Relaxed point defects in Ga2InS3 (C2/c)

Each is one defect in a periodic cell, named by the atoms that it adds and removes. Nearby atoms may have rearranged, and its site needn't be the most stable one. Unless it was free, the lattice is the bulk crystal's, which may come from another functional.

In in place of one S atom (Ga24In13S35, charge +1), relaxed in r2SCAN+rVV10:
72
Lattice="-5.5132 -9.5466 -0.0031 -5.5132 9.5466 -0.0031 0.0184 0 -15.8311" pbc="T T T"
In -4.363 0.394 -15.422
S -5.5 7.266 -14.254
S -5.4 -5.42 -14.248
S -7.37 -2.034 -14.23
S -9.271 0.968 -14.23
S -3.828 4.122 -14.234
S -7.321 4.166 -14.178
S -3.943 -2.061 -14.058
S -1.745 1.167 -14.141
Ga -9.277 -1.122 -13.251
Ga -3.66 -4.34 -13.207
In -7.332 -4.289 -13.078
In -7.1 1.75 -13.062
Ga -3.609 2.13 -13.126
Ga -5.573 5.226 -13.089
Ga -5.371 -7.426 -13.047
In -1.829 -1.108 -12.994
Ga -5.787 -0.924 -12.912
Ga -5.495 -7.456 -10.578
In -3.69 -4.29 -10.606
In -9.244 -1.118 -10.639
Ga -5.569 5.258 -10.61
Ga -7.381 -4.294 -10.47
Ga -5.596 -1.108 -10.453
In -3.773 2.008 -10.512
Ga -7.411 2.08 -10.47
Ga -1.859 -1.113 -10.409
S -5.635 -5.414 -9.457
S -1.732 0.998 -9.46
S -3.748 4.299 -9.497
S -7.329 -2.236 -9.403
S -3.735 -2.057 -9.425
S -9.256 1.099 -9.423
S -7.258 4.167 -9.438
S -5.635 7.282 -9.439
S -5.683 0.943 -9.347
S -5.393 -7.274 -6.353
S -7.288 -4.297 -6.368
S -3.781 -4.166 -6.371
S -1.781 -1.117 -6.381
S -9.314 -0.96 -6.352
S -5.417 -0.935 -6.361
S -7.341 2.092 -6.388
S -3.768 2.232 -6.406
S -5.429 5.45 -6.36
Ga -3.647 -2.073 -5.41
Ga -3.663 4.321 -5.409
Ga -9.175 1.125 -5.347
Ga -5.514 1.148 -5.329
Ga -5.493 -5.24 -5.206
In -7.357 -2.061 -5.211
In -1.817 1.127 -5.241
In -7.344 4.308 -5.176
Ga -5.511 7.484 -5.208
Ga -5.536 1.172 -2.883
In -3.605 -2.101 -2.822
In -3.662 4.411 -2.816
Ga -5.495 -5.235 -2.718
In -9.174 1.13 -2.74
Ga -1.767 1.108 -2.653
Ga -5.511 7.488 -2.715
Ga -7.408 -2.095 -2.608
Ga -7.335 4.301 -2.566
S -3.684 2.101 -1.754
S -5.583 -0.9 -1.733
S -5.6 -7.28 -1.58
S -3.686 -4.284 -1.561
S -7.218 -4.145 -1.562
S -9.216 -1.11 -1.565
S -1.728 -0.953 -1.572
S -7.174 2.19 -1.578
S -5.594 5.45 -1.571

In in place of one S atom (Ga24In13S35, charge +3), loosely relaxed in r2SCAN+rVV10:
72
Lattice="-5.5132 -9.5466 -0.0031 -5.5132 9.5466 -0.0031 0.0184 0 -15.8311" pbc="T T T"
In -5.408 0.98 -15.457
S -5.416 -5.375 -14.344
S -3.816 -2.095 -14.285
S -7.288 -1.949 -14.29
S -9.265 1.044 -14.29
S -1.825 1.185 -14.305
S -3.806 4.2 -14.313
S -7.307 4.324 -14.283
S -5.408 7.349 -14.303
Ga -3.688 -4.259 -13.304
Ga -9.202 -1.046 -13.272
Ga -5.493 -7.389 -13.168
Ga -3.512 2.24 -13.167
In -7.32 -4.253 -13.135
In -1.802 -1.06 -13.096
Ga -5.518 5.328 -13.138
In -7.386 2.147 -13
Ga -5.53 -1.341 -12.936
Ga -5.519 -7.414 -10.687
In -3.676 -4.26 -10.7
In -9.19 -1.097 -10.681
Ga -5.504 5.305 -10.671
In -3.678 2.076 -10.561
Ga -7.341 -4.25 -10.522
Ga -5.506 -1.098 -10.462
Ga -1.81 -1.082 -10.503
Ga -7.32 2.086 -10.373
S -5.601 -5.39 -9.536
S -7.26 -2.188 -9.459
S -3.659 -2.049 -9.478
S -1.682 1.012 -9.509
S -9.239 1.161 -9.542
S -7.222 4.207 -9.53
S -3.704 4.349 -9.537
S -5.593 7.322 -9.502
S -5.583 0.956 -9.414
S -5.419 -1.016 -6.36
S -7.353 2.044 -6.378
S -3.746 2.179 -6.388
S -5.423 -7.332 -6.298
S -7.306 -4.34 -6.289
S -3.786 -4.215 -6.301
S -1.784 -1.163 -6.301
S -9.307 -1.022 -6.311
S -5.421 5.392 -6.289
Ga -5.507 1.078 -5.385
Ga -3.66 -2.118 -5.343
Ga -9.184 1.07 -5.337
Ga -3.667 4.244 -5.337
Ga -5.502 7.433 -5.152
Ga -5.506 -5.294 -5.15
In -7.347 -2.098 -5.142
In -1.837 1.075 -5.147
In -7.345 4.245 -5.135
Ga -5.518 1.081 -2.941
Ga -5.508 -5.294 -2.673
In -3.602 -2.14 -2.74
In -9.23 1.047 -2.73
In -3.678 4.311 -2.729
Ga -5.5 7.431 -2.669
Ga -7.398 -2.122 -2.534
Ga -1.787 1.029 -2.541
Ga -7.332 4.291 -2.526
S -5.581 -0.895 -1.62
S -3.761 1.969 -1.61
S -7.157 2.108 -1.585
S -5.607 -7.336 -1.517
S -3.694 -4.346 -1.513
S -7.227 -4.196 -1.516
S -9.217 -1.156 -1.505
S -1.706 -1.031 -1.501
S -5.592 5.397 -1.507

In in place of one S atom (Ga24In13S35, charge -1), loosely relaxed in r2SCAN+rVV10:
72
Lattice="-5.5132 -9.5466 -0.0031 -5.5132 9.5466 -0.0031 0.0184 0 -15.8311" pbc="T T T"
In -5.464 1.078 -15.271
S -5.404 -5.442 -14.188
S -9.346 0.961 -14.213
S -1.644 1.046 -14.179
S -5.326 7.166 -14.204
S -3.809 -2.117 -14.134
S -7.18 -1.961 -14.122
S -3.843 3.901 -14.104
S -7.359 4.238 -14.134
Ga -3.679 -4.254 -13.202
Ga -9.147 -1.122 -13.24
Ga -3.69 1.559 -13.208
In -7.373 -4.326 -13.084
In -7.233 1.807 -13.057
Ga -5.451 -7.485 -13.015
In -1.731 -1.194 -13.043
Ga -5.515 5.123 -13.043
Ga -5.395 -0.72 -12.883
In -3.658 -4.267 -10.61
In -9.162 -1.094 -10.636
In -3.663 2.02 -10.623
Ga -5.51 5.234 -10.569
Ga -5.493 -7.482 -10.549
Ga -7.362 -4.276 -10.473
Ga -7.38 2.106 -10.456
Ga -5.482 -1.071 -10.448
Ga -1.788 -1.12 -10.433
S -5.609 -5.41 -9.463
S -3.688 4.289 -9.453
S -7.242 -2.212 -9.407
S -3.642 -2.051 -9.375
S -5.622 0.992 -9.351
S -1.681 0.953 -9.397
S -9.224 1.108 -9.393
S -7.236 4.194 -9.394
S -5.552 7.285 -9.445
S -5.426 -7.264 -6.384
S -7.305 -4.296 -6.396
S -3.83 -4.143 -6.396
S -1.806 -1.124 -6.392
S -9.324 -0.967 -6.419
S -5.432 -0.933 -6.39
S -7.342 2.088 -6.394
S -3.777 2.221 -6.423
S -5.422 5.456 -6.414
Ga -3.676 -2.062 -5.4
Ga -9.205 1.114 -5.412
Ga -3.678 4.315 -5.431
Ga -5.512 1.134 -5.332
In -7.361 4.341 -5.255
Ga -5.522 -5.238 -5.223
In -7.378 -2.059 -5.239
In -1.832 1.119 -5.24
Ga -5.511 7.484 -5.248
Ga -5.512 1.15 -2.88
In -3.661 -2.062 -2.8
In -9.236 1.115 -2.818
In -3.672 4.36 -2.841
Ga -5.511 7.485 -2.758
Ga -5.52 -5.233 -2.739
Ga -7.369 4.36 -2.66
Ga -7.383 -2.071 -2.64
Ga -1.809 1.117 -2.646
S -5.621 -0.882 -1.685
S -3.699 2.097 -1.718
S -7.244 2.235 -1.73
S -5.612 -7.278 -1.603
S -3.708 -4.28 -1.597
S -7.244 -4.14 -1.604
S -9.222 -1.105 -1.611
S -1.716 -0.966 -1.612
S -5.61 5.445 -1.625

In in place of one S atom (Ga24In13S35, charge -3), loosely relaxed in r2SCAN+rVV10:
72
Lattice="-5.5132 -9.5466 -0.0031 -5.5132 9.5466 -0.0031 0.0184 0 -15.8311" pbc="T T T"
In -5.335 0.934 -14.981
S -3.766 -2.235 -14.19
S -7.298 -2.084 -14.214
S -9.301 0.986 -14.207
S -1.617 1.14 -14.222
S -7.27 4.348 -14.23
S -3.649 4.318 -14.226
S -5.41 7.333 -14.184
S -5.348 -5.427 -14.141
Ga -3.631 2.052 -13.478
Ga -9.13 -1.102 -13.25
Ga -3.57 -4.283 -13.207
In -7.157 1.938 -13.205
In -1.858 -1.069 -13.062
Ga -5.47 -0.932 -13.071
Ga -5.452 5.255 -13.118
Ga -5.419 -7.48 -13.023
In -7.254 -4.234 -12.974
In -3.668 2.023 -10.829
Ga -5.479 -7.491 -10.568
In -3.612 -4.294 -10.617
Ga -5.505 -1.24 -10.6
In -9.119 -1.13 -10.643
Ga -7.319 2.059 -10.581
Ga -5.471 5.233 -10.634
Ga -1.838 -1.108 -10.459
Ga -7.33 -4.297 -10.39
S -5.567 0.905 -9.541
S -1.721 0.984 -9.462
S -9.168 1.109 -9.46
S -7.167 4.131 -9.465
S -3.694 4.242 -9.486
S -5.575 7.291 -9.506
S -5.548 -5.439 -9.439
S -3.641 -2.089 -9.378
S -7.257 -2.242 -9.328
S -7.326 -4.406 -6.45
S -9.41 -0.921 -6.53
S -1.874 -1.122 -6.392
S -5.448 5.437 -6.396
S -5.459 -7.303 -6.346
S -3.862 -4.158 -6.346
S -5.55 -0.986 -6.297
S -7.337 2.054 -6.327
S -3.87 2.149 -6.342
Ga -9.227 1.075 -5.399
Ga -3.696 4.279 -5.419
Ga -3.734 -2.055 -5.334
Ga -5.521 7.507 -5.269
Ga -5.565 -5.267 -5.203
In -7.605 -2.186 -5.176
Ga -5.572 1.037 -5.177
In -1.878 1.093 -5.189
In -7.385 4.328 -5.22
In -9.186 1.058 -2.795
In -3.653 4.394 -2.837
Ga -5.495 7.522 -2.777
Ga -5.542 -5.28 -2.715
In -3.941 -2.035 -2.73
Ga -5.522 1.136 -2.686
Ga -7.087 -2.104 -2.598
Ga -1.859 1.089 -2.588
Ga -7.388 4.37 -2.634
S -9.14 -1.168 -1.657
S -5.612 5.472 -1.654
S -5.597 -7.341 -1.612
S -3.74 -4.295 -1.595
S -7.243 -4.217 -1.559
S -1.768 -1.008 -1.642
S -3.695 2.139 -1.629
S -7.278 2.273 -1.642
S -5.592 -0.683 -1.22

In in place of one S atom (Ga24In13S35, charge +2, atomic moments summing to 0.6 μB), relaxed in r2SCAN+rVV10:
72
Lattice="-5.5132 -9.5466 -0.0031 -5.5132 9.5466 -0.0031 0.0184 0 -15.8311" pbc="T T T"
In -4.819 0.638 -15.377
S -5.443 -5.401 -14.313
S -7.379 -2.011 -14.277
S -9.321 0.981 -14.282
S -1.802 1.164 -14.26
S -3.85 4.163 -14.293
S -5.511 7.295 -14.299
S -3.939 -2.042 -14.193
S -7.353 4.221 -14.232
Ga -3.707 -4.3 -13.287
Ga -9.294 -1.103 -13.285
Ga -3.571 2.177 -13.187
Ga -5.457 -7.419 -13.129
In -7.363 -4.287 -13.118
In -1.861 -1.08 -13.063
In -7.237 1.861 -13.095
Ga -5.589 5.265 -13.135
Ga -5.723 -1.172 -12.904
Ga -5.543 -7.436 -10.651
In -3.723 -4.272 -10.68
In -9.262 -1.122 -10.68
Ga -5.571 5.28 -10.66
In -3.761 2.032 -10.568
Ga -7.395 -4.286 -10.501
Ga -1.873 -1.092 -10.469
Ga -7.406 2.074 -10.462
Ga -5.598 -1.109 -10.429
S -5.645 -5.406 -9.505
S -3.732 -2.058 -9.459
S -1.743 1.009 -9.496
S -9.283 1.121 -9.51
S -7.28 4.178 -9.52
S -3.766 4.31 -9.534
S -5.66 7.296 -9.481
S -7.346 -2.223 -9.43
S -5.674 0.954 -9.396
S -5.384 -0.96 -6.353
S -7.308 2.085 -6.381
S -3.723 2.215 -6.387
S -5.366 -7.289 -6.316
S -7.265 -4.3 -6.318
S -3.746 -4.177 -6.33
S -1.747 -1.129 -6.341
S -9.273 -0.983 -6.321
S -5.391 5.429 -6.317
Ga -3.618 -2.082 -5.373
Ga -3.63 4.293 -5.363
Ga -9.136 1.109 -5.335
Ga -5.479 1.127 -5.343
Ga -5.464 -5.25 -5.171
In -7.313 -2.063 -5.162
In -1.788 1.112 -5.19
Ga -5.475 7.469 -5.174
In -7.31 4.288 -5.137
Ga -5.509 1.15 -2.895
In -3.556 -2.113 -2.774
In -3.634 4.366 -2.758
Ga -5.468 -5.247 -2.688
In -9.149 1.111 -2.724
Ga -5.473 7.474 -2.683
Ga -7.374 -2.1 -2.552
Ga -1.733 1.077 -2.591
Ga -7.3 4.292 -2.523
S -5.537 -0.888 -1.674
S -3.679 2.032 -1.683
S -5.563 -7.294 -1.548
S -3.657 -4.302 -1.526
S -7.189 -4.16 -1.525
S -9.184 -1.117 -1.528
S -1.681 -0.979 -1.526
S -7.13 2.159 -1.55
S -5.556 5.435 -1.534

In in place of one S atom (Ga24In13S35, charge -2, atomic moments summing to 0.6 μB), loosely relaxed in r2SCAN+rVV10:
72
Lattice="-5.5132 -9.5466 -0.0031 -5.5132 9.5466 -0.0031 0.0184 0 -15.8311" pbc="T T T"
In -5.423 0.959 -15.169
S -5.353 -5.435 -14.154
S -7.256 -2.078 -14.176
S -3.799 -2.146 -14.15
S -9.281 0.968 -14.195
S -1.605 1.1 -14.197
S -3.712 4.14 -14.185
S -7.288 4.279 -14.167
S -5.385 7.259 -14.191
Ga -3.688 1.804 -13.382
Ga -9.138 -1.127 -13.251
Ga -3.598 -4.259 -13.214
In -7.125 1.833 -13.101
Ga -5.455 5.191 -13.085
Ga -5.405 -7.487 -13.015
In -7.307 -4.307 -13.015
In -1.796 -1.109 -13.039
Ga -5.502 -0.841 -12.989
In -3.614 2.031 -10.745
Ga -5.455 -7.493 -10.552
In -3.608 -4.286 -10.625
In -9.122 -1.12 -10.645
Ga -5.468 5.229 -10.604
Ga -5.48 -1.15 -10.526
Ga -7.321 2.077 -10.498
Ga -7.324 -4.297 -10.422
Ga -1.794 -1.107 -10.436
S -3.675 4.271 -9.453
S -5.546 7.286 -9.476
S -5.547 -5.428 -9.446
S -7.234 -2.23 -9.362
S -3.625 -2.076 -9.381
S -5.552 0.948 -9.447
S -1.665 0.965 -9.408
S -9.17 1.093 -9.414
S -7.179 4.164 -9.422
S -5.455 -7.273 -6.361
S -7.329 -4.317 -6.388
S -3.856 -4.151 -6.39
S -1.844 -1.115 -6.398
S -9.359 -0.956 -6.424
S -5.472 -0.935 -6.363
S -7.356 2.079 -6.37
S -3.825 2.209 -6.388
S -5.45 5.453 -6.415
Ga -3.704 -2.067 -5.389
Ga -9.226 1.112 -5.39
Ga -3.71 4.314 -5.411
Ga -5.547 1.115 -5.267
Ga -5.544 7.487 -5.25
Ga -5.543 -5.241 -5.208
In -7.433 -2.078 -5.223
In -1.867 1.115 -5.213
In -7.385 4.342 -5.239
In -3.724 -2.063 -2.792
In -9.238 1.118 -2.791
Ga -5.553 1.135 -2.8
In -3.696 4.351 -2.822
Ga -5.548 7.494 -2.761
Ga -5.542 -5.236 -2.725
Ga -7.382 -2.08 -2.631
Ga -1.852 1.121 -2.614
Ga -7.4 4.339 -2.644
S -3.736 2.093 -1.663
S -7.272 2.236 -1.655
S -5.634 -7.283 -1.593
S -3.733 -4.282 -1.59
S -7.269 -4.151 -1.596
S -9.249 -1.115 -1.615
S -1.756 -0.97 -1.607
S -5.647 -0.888 -1.6
S -5.641 5.452 -1.63

Ga in place of one In atom (Ga25In11S36, charge -2), relaxed in r2SCAN+rVV10:
72
Lattice="-5.5132 -9.5466 -0.0031 -5.5132 9.5466 -0.0031 0.0184 0 -15.8311" pbc="T T T"
S -5.523 7.232 -14.39
S -3.799 -2.205 -14.324
S -7.342 -2.094 -14.294
S -3.797 4.173 -14.253
S -5.399 -5.433 -14.239
S -9.222 0.991 -14.244
S -5.494 0.975 -14.2
S -1.796 1.122 -14.217
S -7.321 4.202 -14.216
Ga -9.311 -1.174 -13.37
Ga -3.575 -4.31 -13.315
Ga -3.71 2.076 -13.261
Ga -5.613 5.214 -13.151
Ga -5.435 -7.484 -13.116
In -7.342 -4.3 -13.098
In -1.849 -1.15 -13.094
Ga -5.525 -1.11 -13.131
Ga -7.378 1.01 -12.642
In -8.987 -0.892 -10.834
In -3.631 -4.19 -10.703
Ga -5.495 -0.999 -10.673
In -3.673 2.122 -10.668
Ga -5.499 5.398 -10.653
Ga -5.469 -7.424 -10.631
Ga -7.336 2.332 -10.614
Ga -7.331 -4.22 -10.506
Ga -1.78 -1.073 -10.476
S -5.575 -5.355 -9.522
S -7.195 -2.134 -9.521
S -3.668 -1.977 -9.466
S -5.601 1.031 -9.511
S -1.698 1.04 -9.501
S -9.184 1.24 -9.482
S -3.693 4.38 -9.515
S -5.478 7.432 -9.53
S -7.195 4.377 -9.41
S -5.411 -7.329 -6.335
S -7.305 -4.337 -6.329
S -3.792 -4.195 -6.337
S -1.792 -1.162 -6.328
S -9.298 -1.008 -6.345
S -5.412 -0.961 -6.333
S -7.308 2.033 -6.332
S -3.786 2.171 -6.349
S -5.399 5.4 -6.327
Ga -3.668 -2.108 -5.336
Ga -9.177 1.078 -5.34
Ga -3.659 4.253 -5.331
Ga -5.503 -5.292 -5.189
In -7.343 -2.094 -5.164
Ga -5.501 1.082 -5.197
In -1.83 1.082 -5.17
In -7.34 4.274 -5.163
Ga -5.495 7.441 -5.191
Ga -5.508 -5.297 -2.707
In -3.675 -2.106 -2.727
In -9.18 1.082 -2.734
Ga -5.51 1.077 -2.711
In -3.676 4.256 -2.727
Ga -5.506 7.431 -2.707
Ga -7.346 -2.113 -2.558
Ga -1.834 1.075 -2.568
Ga -7.348 4.25 -2.555
S -5.603 -7.335 -1.567
S -3.704 -4.347 -1.564
S -7.224 -4.207 -1.561
S -9.213 -1.159 -1.57
S -5.605 -0.96 -1.567
S -1.71 -1.016 -1.568
S -3.697 2.016 -1.563
S -7.222 2.159 -1.557
S -5.603 5.396 -1.564

Ga in place of one S atom (Ga25In12S35, charge +1), relaxed in r2SCAN+rVV10:
72
Lattice="-5.5132 -9.5466 -0.0031 -5.5132 9.5466 -0.0031 0.0184 0 -15.8311" pbc="T T T"
Ga -4.125 0.224 -15.506
S -5.436 -5.414 -14.28
S -5.469 7.311 -14.279
S -7.327 -1.98 -14.226
S -9.267 1.01 -14.23
S -1.878 1.171 -14.15
S -3.861 4.119 -14.237
S -7.323 4.223 -14.211
S -3.891 -2.095 -14.127
Ga -9.25 -1.083 -13.261
Ga -3.686 -4.346 -13.239
Ga -5.446 -7.42 -13.088
In -7.368 -4.288 -13.105
In -7.059 1.854 -13.109
Ga -3.833 2.071 -13.145
Ga -5.567 5.277 -13.112
In -1.816 -1.101 -13.005
Ga -5.652 -0.947 -12.967
In -9.238 -1.101 -10.659
Ga -5.517 -7.439 -10.613
In -3.698 -4.285 -10.642
Ga -5.56 5.29 -10.63
Ga -7.376 -4.272 -10.499
Ga -5.558 -1.061 -10.486
Ga -7.356 2.075 -10.487
In -3.746 2.055 -10.529
Ga -1.847 -1.091 -10.42
S -5.638 -5.401 -9.482
S -7.295 -2.2 -9.456
S -3.726 -2.051 -9.456
S -1.725 1.012 -9.459
S -9.24 1.138 -9.486
S -7.254 4.172 -9.485
S -3.744 4.343 -9.499
S -5.626 7.307 -9.445
S -5.656 0.956 -9.344
S -3.786 -4.175 -6.359
S -1.787 -1.122 -6.363
S -7.335 2.074 -6.358
S -3.778 2.215 -6.372
S -5.406 -7.291 -6.336
S -7.3 -4.304 -6.344
S -9.31 -0.975 -6.345
S -5.423 -0.944 -6.346
S -5.428 5.438 -6.324
Ga -3.655 -2.082 -5.395
Ga -3.665 4.302 -5.369
Ga -9.182 1.109 -5.337
Ga -5.514 1.126 -5.277
Ga -5.5 -5.251 -5.193
In -7.357 -2.068 -5.182
In -1.827 1.115 -5.203
In -7.353 4.296 -5.154
Ga -5.512 7.483 -5.193
In -3.635 -2.111 -2.803
Ga -5.532 1.145 -2.817
In -3.672 4.37 -2.774
Ga -5.506 -5.255 -2.704
In -9.181 1.115 -2.731
Ga -5.506 7.473 -2.7
Ga -7.404 -2.102 -2.579
Ga -1.796 1.105 -2.612
Ga -7.34 4.284 -2.546
S -5.592 -0.921 -1.669
S -3.699 2.076 -1.663
S -5.606 -7.298 -1.562
S -3.697 -4.302 -1.552
S -1.736 -0.973 -1.563
S -7.195 2.178 -1.554
S -5.601 5.44 -1.551
S -7.227 -4.163 -1.546
S -9.221 -1.119 -1.544

Ga in place of one S atom (Ga25In12S35, charge +3), loosely relaxed in r2SCAN+rVV10:
72
Lattice="-5.5132 -9.5466 -0.0031 -5.5132 9.5466 -0.0031 0.0184 0 -15.8311" pbc="T T T"
Ga -5.438 1.094 -15.64
S -5.417 -5.377 -14.349
S -3.819 -2.098 -14.296
S -7.285 -1.95 -14.302
S -9.271 1.035 -14.306
S -1.826 1.169 -14.321
S -3.809 4.2 -14.323
S -7.309 4.327 -14.293
S -5.41 7.347 -14.319
Ga -3.689 -4.259 -13.312
Ga -9.202 -1.054 -13.289
Ga -5.495 -7.394 -13.181
Ga -3.542 2.212 -13.227
Ga -5.519 5.329 -13.151
In -7.324 -4.254 -13.148
In -1.806 -1.071 -13.108
In -7.335 2.109 -13.081
Ga -5.53 -1.363 -12.947
Ga -5.524 -7.414 -10.702
In -3.683 -4.267 -10.707
In -9.194 -1.105 -10.696
Ga -5.502 5.299 -10.684
In -3.688 2.063 -10.604
Ga -7.341 -4.26 -10.532
Ga -5.505 -1.109 -10.468
Ga -1.814 -1.084 -10.512
Ga -7.312 2.073 -10.427
S -9.232 1.162 -9.575
S -7.222 4.188 -9.562
S -3.706 4.329 -9.559
S -5.604 -5.397 -9.537
S -7.263 -2.196 -9.469
S -3.658 -2.058 -9.479
S -1.693 1.016 -9.53
S -5.598 7.315 -9.511
S -5.586 0.952 -9.436
S -5.418 -1.006 -6.351
S -7.356 2.051 -6.359
S -3.752 2.185 -6.373
S -5.43 -7.33 -6.278
S -7.308 -4.326 -6.258
S -3.788 -4.207 -6.276
S -1.791 -1.153 -6.273
S -9.305 -1.017 -6.286
S -5.425 5.396 -6.274
Ga -5.51 1.082 -5.37
Ga -3.669 -2.109 -5.319
Ga -9.186 1.077 -5.318
Ga -3.671 4.249 -5.32
Ga -5.507 -5.292 -5.131
In -7.338 -2.08 -5.111
In -1.848 1.087 -5.12
In -7.347 4.25 -5.114
Ga -5.505 7.437 -5.137
Ga -5.519 1.079 -2.923
Ga -5.509 -5.285 -2.655
In -3.621 -2.114 -2.707
In -9.235 1.055 -2.705
In -3.679 4.323 -2.71
Ga -5.504 7.443 -2.654
Ga -7.394 -2.098 -2.497
Ga -1.791 1.033 -2.509
Ga -7.333 4.307 -2.503
S -5.588 -0.86 -1.558
S -3.777 1.98 -1.578
S -7.151 2.12 -1.56
S -5.611 -7.325 -1.494
S -3.698 -4.332 -1.497
S -7.226 -4.183 -1.499
S -9.226 -1.144 -1.482
S -1.708 -1.027 -1.477
S -5.593 5.411 -1.49

Ga in place of one S atom (Ga25In12S35, charge -1), relaxed in r2SCAN+rVV10:
72
Lattice="-5.5132 -9.5466 -0.0031 -5.5132 9.5466 -0.0031 0.0184 0 -15.8311" pbc="T T T"
Ga -9.123 -1.243 -14.652
S -7.073 -2.304 -14.492
S -5.571 7.088 -14.493
S -5.377 0.94 -14.28
S -1.804 1.173 -14.251
S -5.355 -5.485 -14.233
S -3.706 -2.205 -14.193
S -3.765 4.129 -14.207
S -7.305 4.23 -14.226
Ga -9.279 0.673 -13.377
Ga -3.629 -4.327 -13.232
Ga -5.515 -1.093 -13.18
Ga -3.662 2.019 -13.23
In -7.279 -4.37 -13.065
In -1.667 -1.06 -13.115
Ga -5.518 5.201 -13.115
Ga -5.592 -7.447 -12.964
In -7.222 2.046 -12.942
In -9.171 -0.759 -11.083
Ga -5.528 -1.01 -10.683
In -3.638 -4.256 -10.625
In -3.642 2.087 -10.63
Ga -5.48 5.379 -10.632
Ga -5.578 -7.247 -10.516
Ga -7.334 -4.16 -10.481
Ga -1.749 -1.005 -10.509
Ga -7.202 2.301 -10.383
S -7.347 -2.01 -9.653
S -3.674 -1.954 -9.58
S -5.423 7.476 -9.632
S -9.177 1.345 -9.516
S -3.681 4.375 -9.517
S -5.616 -5.204 -9.35
S -5.547 0.971 -9.405
S -1.699 1.037 -9.384
S -7.159 4.391 -9.341
S -3.821 2.171 -6.352
S -5.442 -7.327 -6.324
S -7.336 -4.334 -6.315
S -3.819 -4.186 -6.332
S -1.821 -1.161 -6.322
S -9.331 -1.011 -6.346
S -5.439 -0.969 -6.315
S -7.343 2.027 -6.328
S -5.439 5.412 -6.317
Ga -3.69 -2.108 -5.322
Ga -9.211 1.068 -5.35
Ga -3.697 4.253 -5.344
Ga -5.524 -5.286 -5.184
In -7.38 -2.092 -5.162
Ga -5.533 1.083 -5.196
In -1.866 1.085 -5.171
In -7.377 4.27 -5.169
Ga -5.525 7.451 -5.185
In -3.695 4.235 -2.756
Ga -5.518 -5.305 -2.701
In -3.691 -2.116 -2.72
In -9.209 1.093 -2.743
Ga -5.528 1.074 -2.715
Ga -5.56 7.413 -2.699
Ga -7.335 -2.137 -2.561
Ga -1.856 1.069 -2.57
Ga -7.385 4.239 -2.568
S -5.621 -7.347 -1.555
S -7.252 -4.228 -1.574
S -5.618 -0.964 -1.567
S -3.72 2.012 -1.568
S -7.252 2.149 -1.555
S -5.624 5.368 -1.589
S -3.721 -4.352 -1.547
S -9.222 -1.182 -1.548
S -1.735 -1.017 -1.55

Ga in place of one S atom (Ga25In12S35, charge -3), loosely relaxed in r2SCAN+rVV10:
72
Lattice="-5.5132 -9.5466 -0.0031 -5.5132 9.5466 -0.0031 0.0184 0 -15.8311" pbc="T T T"
Ga -6.968 4.281 -14.574
S -5.344 -5.471 -14.302
S -3.636 -2.151 -14.312
S -5.13 0.828 -14.262
S -9.153 0.924 -14.295
S -7.11 -2.075 -14.194
S -1.583 1.052 -14.227
S -3.475 4.133 -14.229
S -5.104 7.305 -14.226
Ga -3.407 -4.362 -13.618
Ga -3.443 2.041 -13.285
In -7.1 2.101 -13.32
Ga -8.966 -1.083 -13.218
Ga -5.292 -7.485 -13.148
In -1.606 -1.229 -13.131
Ga -5.281 -1.14 -13.085
Ga -5.299 5.204 -13.13
In -7.129 -4.316 -13.012
In -3.421 -4.373 -10.947
Ga -5.278 -7.501 -10.67
Ga -7.111 2.011 -10.682
In -3.454 2.044 -10.697
Ga -5.208 5.24 -10.67
Ga -5.27 -1.167 -10.627
In -8.959 -1.122 -10.635
Ga -1.606 -1.184 -10.529
Ga -7.104 -4.335 -10.435
S -3.466 -2.172 -9.557
S -6.998 4.113 -9.634
S -5.311 -5.461 -9.532
S -6.998 -2.23 -9.455
S -5.38 0.895 -9.53
S -1.491 0.926 -9.54
S -8.979 1.135 -9.522
S -5.374 7.279 -9.468
S -3.449 4.243 -9.438
S -2.032 -1.043 -6.466
S -9.381 -0.883 -6.505
S -5.63 -7.234 -6.367
S -7.522 -4.241 -6.302
S -5.606 -0.88 -6.333
S -7.476 2.199 -6.271
S -3.989 2.261 -6.339
S -5.61 5.514 -6.298
S -3.924 -4.142 -6.246
Ga -3.827 -2 -5.357
Ga -9.368 1.163 -5.426
Ga -5.655 7.688 -5.256
Ga -5.718 -5.204 -5.197
In -7.547 -1.992 -5.154
In -2.039 1.131 -5.182
Ga -5.685 1.166 -5.185
Ga -3.89 4.334 -5.225
In -7.44 4.415 -4.972
In -3.793 -2.053 -2.755
In -9.475 1.055 -2.846
Ga -5.495 7.258 -2.791
Ga -5.827 -5.244 -2.737
Ga -5.706 1.159 -2.713
Ga -2.087 1.094 -2.581
In -4.222 4.724 -2.617
Ga -7.516 -2.005 -2.546
Ga -7.593 4.253 -2.329
S -1.787 -1.044 -1.658
S -3.923 2.174 -1.657
S -5.84 -7.297 -1.63
S -4.043 -4.291 -1.598
S -7.484 -4.107 -1.58
S -9.369 -1.072 -1.566
S -5.724 -0.9 -1.603
S -7.543 2.067 -1.594
S -6.18 5.077 -0.754
